Relaxed structures: I41/amd Sn(100) on Pm-3m RuAl(110)

4 cells of Sn(100) on 6 of RuAl(110), with [010] along [001]; the film is strained by +2.1% and −0.8% in the plane and −0.7% along its normal. The learned potential PET-MAD placed the film on the substrate, for up to three pairs of terminations. DFT then relaxed up to 6 Å on each side of the interface, with the rest of the substrate held and the rest of the film rigid, and the same atoms of each slab alone.

The interface (Al36Ru36Sn32), relaxed in r2SCAN+rVV10:
104
Lattice="5.9573 0 0 0 12.6373 0 0 0 34.56" pbc="T T F"
Ru 0.003 2.103 6.695
Ru 2.982 2.103 6.695
Al 1.492 4.21 6.728
Al 4.471 4.21 6.728
Ru 0.003 6.316 6.695
Ru 2.982 6.316 6.695
Al 1.492 8.422 6.728
Al 4.471 8.422 6.728
Ru 0.003 10.528 6.695
Ru 2.982 10.528 6.695
Al 1.492 12.635 6.728
Al 4.471 12.635 6.728
Al 1.491 2.102 8.767
Al 4.47 2.102 8.767
Ru 0.002 4.208 8.8
Ru 2.981 4.208 8.8
Al 1.491 6.315 8.767
Al 4.47 6.315 8.767
Ru 0.002 8.421 8.8
Ru 2.981 8.421 8.8
Al 1.491 10.527 8.767
Al 4.47 10.527 8.767
Ru 0.002 12.633 8.8
Ru 2.981 12.633 8.8
Ru 0.002 2.105 10.87
Ru 2.98 2.105 10.87
Al 1.491 4.211 10.886
Al 4.469 4.211 10.886
Ru 0.002 6.317 10.87
Ru 2.98 6.317 10.87
Al 1.491 8.423 10.886
Al 4.469 8.423 10.886
Ru 0.002 10.53 10.87
Ru 2.98 10.53 10.87
Al 1.491 12.636 10.886
Al 4.469 12.636 10.886
Al 1.491 2.101 12.962
Al 4.469 2.101 12.96
Ru 0.001 4.21 12.981
Ru 2.98 4.21 12.981
Al 1.491 6.318 12.96
Al 4.469 6.319 12.962
Ru 0.002 8.424 13.001
Ru 2.979 8.424 13.001
Al 1.491 10.528 12.967
Al 4.469 10.528 12.967
Ru 0.001 12.632 13.001
Ru 2.981 12.632 13.001
Ru 2.982 2.088 15.052
Ru 5.956 2.088 15.052
Al 1.491 4.207 15.086
Al 4.469 4.209 15.086
Ru 0.004 6.328 15.052
Ru 2.978 6.328 15.052
Al 1.491 8.421 15.15
Al 4.469 8.42 15.147
Ru 0.001 10.527 15.07
Ru 2.98 10.527 15.071
Al 1.491 12.634 15.147
Al 4.469 12.633 15.15
Al 1.491 2.12 17.024
Al 4.469 2.135 17.033
Al 1.491 6.281 17.034
Al 4.469 6.294 17.023
Al 1.49 10.532 17.006
Al 4.469 10.522 17.006
Ru 0.001 4.207 17.253
Ru 2.98 4.207 17.253
Ru 0.005 8.427 17.422
Ru 2.977 8.427 17.422
Ru 2.983 12.626 17.424
Ru 5.955 12.627 17.423
Sn 1.491 4.029 19.459
Sn 4.469 4.388 19.46
Sn 0.001 10.524 19.484
Sn 2.979 10.525 19.484
Sn 1.49 0.833 19.573
Sn 4.469 0.788 19.562
Sn 1.491 7.625 19.564
Sn 4.469 7.574 19.57
Sn 4.479 2.581 22.067
Sn 1.501 5.787 22.056
Sn 1.5 2.714 22.329
Sn 4.479 5.652 22.33
Sn 4.471 8.847 22.332
Sn 1.492 9.015 22.336
Sn 4.47 11.991 22.328
Sn 1.491 12.159 22.328
Sn 1.497 0.884 25.193
Sn 4.476 1.168 25.192
Sn 1.497 4.044 25.193
Sn 4.476 4.327 25.192
Sn 1.497 7.203 25.193
Sn 4.476 7.486 25.192
Sn 1.497 10.362 25.193
Sn 4.476 10.646 25.192
Sn 1.488 2.607 27.917
Sn 4.467 2.588 27.92
Sn 4.467 5.747 27.92
Sn 1.488 5.767 27.917
Sn 1.488 8.926 27.917
Sn 4.467 8.907 27.92
Sn 1.488 12.085 27.917
Sn 4.467 12.066 27.92

The strained slab of I41/amd Sn(100) alone (Sn32), relaxed in r2SCAN+rVV10:
32
Lattice="5.9573 0 0 0 12.6373 0 0 0 21.6" pbc="T T F"
Sn 1.475 1.01 6.611
Sn 4.452 1.028 6.612
Sn 1.474 4.171 6.604
Sn 4.452 4.184 6.613
Sn 1.474 7.33 6.609
Sn 4.454 7.347 6.61
Sn 1.479 10.489 6.612
Sn 4.459 10.506 6.61
Sn 4.462 2.546 9.328
Sn 1.484 2.659 9.318
Sn 4.464 5.707 9.323
Sn 1.485 5.816 9.323
Sn 4.462 8.864 9.323
Sn 1.484 8.978 9.325
Sn 4.462 12.024 9.325
Sn 1.484 12.136 9.324
Sn 1.48 0.872 12.269
Sn 4.459 1.155 12.268
Sn 1.48 4.031 12.269
Sn 4.459 4.314 12.268
Sn 1.48 7.19 12.269
Sn 4.459 7.473 12.268
Sn 1.48 10.35 12.269
Sn 4.459 10.633 12.268
Sn 1.472 2.595 14.993
Sn 4.45 2.575 14.996
Sn 4.45 5.734 14.996
Sn 1.472 5.754 14.993
Sn 1.472 8.913 14.993
Sn 4.45 8.894 14.996
Sn 1.472 12.073 14.993
Sn 4.45 12.053 14.996
